Relaxed structures: YPt2B2C

A uniaxial stress strained YPt2B2C along [001]. Positive strain is tensile. The atoms and the rest of the lattice relaxed, so that the only stress is the imposed one.

YPt2B2C (I4/mmm), relaxed in PBEsol:
{"group": "I4/mmm", "cell": {"a": 3.756, "c": 10.756}, "sites": [["B", "4e", 0, 0, 0.3628], ["C", "2b", 0, 0, 0.5], ["Pt", "4d", 0, 0.5, 0.25], ["Y", "2a", 0, 0, 0]]}

YPt2B2C (I4/mmm), relaxed in r2SCAN+SOC:
{"group": "I4/mmm", "cell": {"a": 3.771, "c": 10.819}, "sites": [["B", "4e", 0, 0, 0.3638], ["C", "2b", 0, 0, 0.5], ["Pt", "4d", 0, 0.5, 0.25], ["Y", "2a", 0, 0, 0]]}

YPt2B2C (I4/mmm), relaxed in HSE06:
{"group": "I4/mmm", "cell": {"a": 3.771, "c": 10.75}, "sites": [["B", "4e", 0, 0, 0.3634], ["C", "2b", 0, 0, 0.5], ["Pt", "4d", 0, 0.5, 0.25], ["Y", "2a", 0, 0, 0]]}

YPt2B2C (I4/mmm), -2% uniaxial strain along [001], relaxed in r2SCAN:
{"group": "I4/mmm", "cell": {"a": 3.799, "c": 10.589}, "sites": [["B", "4e", 0, 0, 0.3621], ["C", "2b", 0, 0, 0.5], ["Pt", "4d", 0, 0.5, 0.25], ["Y", "2a", 0, 0, 0]]}

YPt2B2C (I4/mmm), -2% uniaxial strain along [001], relaxed in PBEsol:
{"group": "I4/mmm", "cell": {"a": 3.778, "c": 10.542}, "sites": [["B", "4e", 0, 0, 0.3611], ["C", "2b", 0, 0, 0.5], ["Pt", "4d", 0, 0.5, 0.25], ["Y", "2a", 0, 0, 0]]}

YPt2B2C (I4/mmm), -2% uniaxial strain along [001], relaxed in r2SCAN+SOC:
{"group": "I4/mmm", "cell": {"a": 3.793, "c": 10.602}, "sites": [["B", "4e", 0, 0, 0.3623], ["C", "2b", 0, 0, 0.5], ["Pt", "4d", 0, 0.5, 0.25], ["Y", "2a", 0, 0, 0]]}

YPt2B2C (I4/mmm), -2% uniaxial strain along [001], relaxed in HSE06:
{"group": "I4/mmm", "cell": {"a": 3.791, "c": 10.536}, "sites": [["B", "4e", 0, 0, 0.3618], ["C", "2b", 0, 0, 0.5], ["Pt", "4d", 0, 0.5, 0.25], ["Y", "2a", 0, 0, 0]]}

YPt2B2C (I4/mmm), -1% uniaxial strain along [001], relaxed in r2SCAN:
{"group": "I4/mmm", "cell": {"a": 3.787, "c": 10.697}, "sites": [["B", "4e", 0, 0, 0.3629], ["C", "2b", 0, 0, 0.5], ["Pt", "4d", 0, 0.5, 0.25], ["Y", "2a", 0, 0, 0]]}

YPt2B2C (I4/mmm), -1% uniaxial strain along [001], relaxed in PBEsol:
{"group": "I4/mmm", "cell": {"a": 3.766, "c": 10.649}, "sites": [["B", "4e", 0, 0, 0.362], ["C", "2b", 0, 0, 0.5], ["Pt", "4d", 0, 0.5, 0.25], ["Y", "2a", 0, 0, 0]]}

YPt2B2C (I4/mmm), -1% uniaxial strain along [001], relaxed in r2SCAN+SOC:
{"group": "I4/mmm", "cell": {"a": 3.781, "c": 10.711}, "sites": [["B", "4e", 0, 0, 0.3631], ["C", "2b", 0, 0, 0.5], ["Pt", "4d", 0, 0.5, 0.25], ["Y", "2a", 0, 0, 0]]}

YPt2B2C (I4/mmm), -1% uniaxial strain along [001], relaxed in HSE06:
{"group": "I4/mmm", "cell": {"a": 3.78, "c": 10.643}, "sites": [["B", "4e", 0, 0, 0.3627], ["C", "2b", 0, 0, 0.5], ["Pt", "4d", 0, 0.5, 0.25], ["Y", "2a", 0, 0, 0]]}

YPt2B2C (I4/mmm), +1% uniaxial strain along [001], relaxed in r2SCAN:
{"group": "I4/mmm", "cell": {"a": 3.767, "c": 10.913}, "sites": [["B", "4e", 0, 0, 0.3644], ["C", "2b", 0, 0, 0.5], ["Pt", "4d", 0, 0.5, 0.25], ["Y", "2a", 0, 0, 0]]}

YPt2B2C (I4/mmm), +1% uniaxial strain along [001], relaxed in PBEsol:
{"group": "I4/mmm", "cell": {"a": 3.746, "c": 10.864}, "sites": [["B", "4e", 0, 0, 0.3635], ["C", "2b", 0, 0, 0.5], ["Pt", "4d", 0, 0.5, 0.25], ["Y", "2a", 0, 0, 0]]}

YPt2B2C (I4/mmm), +1% uniaxial strain along [001], relaxed in r2SCAN+SOC:
{"group": "I4/mmm", "cell": {"a": 3.761, "c": 10.927}, "sites": [["B", "4e", 0, 0, 0.3646], ["C", "2b", 0, 0, 0.5], ["Pt", "4d", 0, 0.5, 0.25], ["Y", "2a", 0, 0, 0]]}

YPt2B2C (I4/mmm), +1% uniaxial strain along [001], relaxed in HSE06:
{"group": "I4/mmm", "cell": {"a": 3.762, "c": 10.858}, "sites": [["B", "4e", 0, 0, 0.3641], ["C", "2b", 0, 0, 0.5], ["Pt", "4d", 0, 0.5, 0.25], ["Y", "2a", 0, 0, 0]]}

YPt2B2C (I4/mmm), +2% uniaxial strain along [001], relaxed in r2SCAN:
{"group": "I4/mmm", "cell": {"a": 3.758, "c": 11.021}, "sites": [["B", "4e", 0, 0, 0.3651], ["C", "2b", 0, 0, 0.5], ["Pt", "4d", 0, 0.5, 0.25], ["Y", "2a", 0, 0, 0]]}

YPt2B2C (I4/mmm), +2% uniaxial strain along [001], relaxed in PBEsol:
{"group": "I4/mmm", "cell": {"a": 3.737, "c": 10.972}, "sites": [["B", "4e", 0, 0, 0.3642], ["C", "2b", 0, 0, 0.5], ["Pt", "4d", 0, 0.5, 0.25], ["Y", "2a", 0, 0, 0]]}

YPt2B2C (I4/mmm), +2% uniaxial strain along [001], relaxed in r2SCAN+SOC:
{"group": "I4/mmm", "cell": {"a": 3.753, "c": 11.035}, "sites": [["B", "4e", 0, 0, 0.3652], ["C", "2b", 0, 0, 0.5], ["Pt", "4d", 0, 0.5, 0.25], ["Y", "2a", 0, 0, 0]]}

YPt2B2C (I4/mmm), +2% uniaxial strain along [001], relaxed in HSE06:
{"group": "I4/mmm", "cell": {"a": 3.753, "c": 10.966}, "sites": [["B", "4e", 0, 0, 0.3648], ["C", "2b", 0, 0, 0.5], ["Pt", "4d", 0, 0.5, 0.25], ["Y", "2a", 0, 0, 0]]}

YPt2B2C (I4/mmm), +2% uniaxial strain along [001], other dimensions held, relaxed in r2SCAN:
{"group": "I4/mmm", "cell": {"a": 3.777, "c": 11.021}, "sites": [["B", "4e", 0, 0, 0.3649], ["C", "2b", 0, 0, 0.5], ["Pt", "4d", 0, 0.5, 0.25], ["Y", "2a", 0, 0, 0]]}

YPt2B2C (I4/mmm), +2% uniaxial strain along [001], other dimensions held, relaxed in PBEsol:
{"group": "I4/mmm", "cell": {"a": 3.756, "c": 10.972}, "sites": [["B", "4e", 0, 0, 0.364], ["C", "2b", 0, 0, 0.5], ["Pt", "4d", 0, 0.5, 0.25], ["Y", "2a", 0, 0, 0]]}

YPt2B2C (I4/mmm), +2% uniaxial strain along [001], other dimensions held, relaxed in r2SCAN+SOC:
{"group": "I4/mmm", "cell": {"a": 3.771, "c": 11.035}, "sites": [["B", "4e", 0, 0, 0.3651], ["C", "2b", 0, 0, 0.5], ["Pt", "4d", 0, 0.5, 0.25], ["Y", "2a", 0, 0, 0]]}

YPt2B2C (I4/mmm), +2% uniaxial strain along [001], other dimensions held, relaxed in HSE06:
{"group": "I4/mmm", "cell": {"a": 3.771, "c": 10.966}, "sites": [["B", "4e", 0, 0, 0.3647], ["C", "2b", 0, 0, 0.5], ["Pt", "4d", 0, 0.5, 0.25], ["Y", "2a", 0, 0, 0]]}
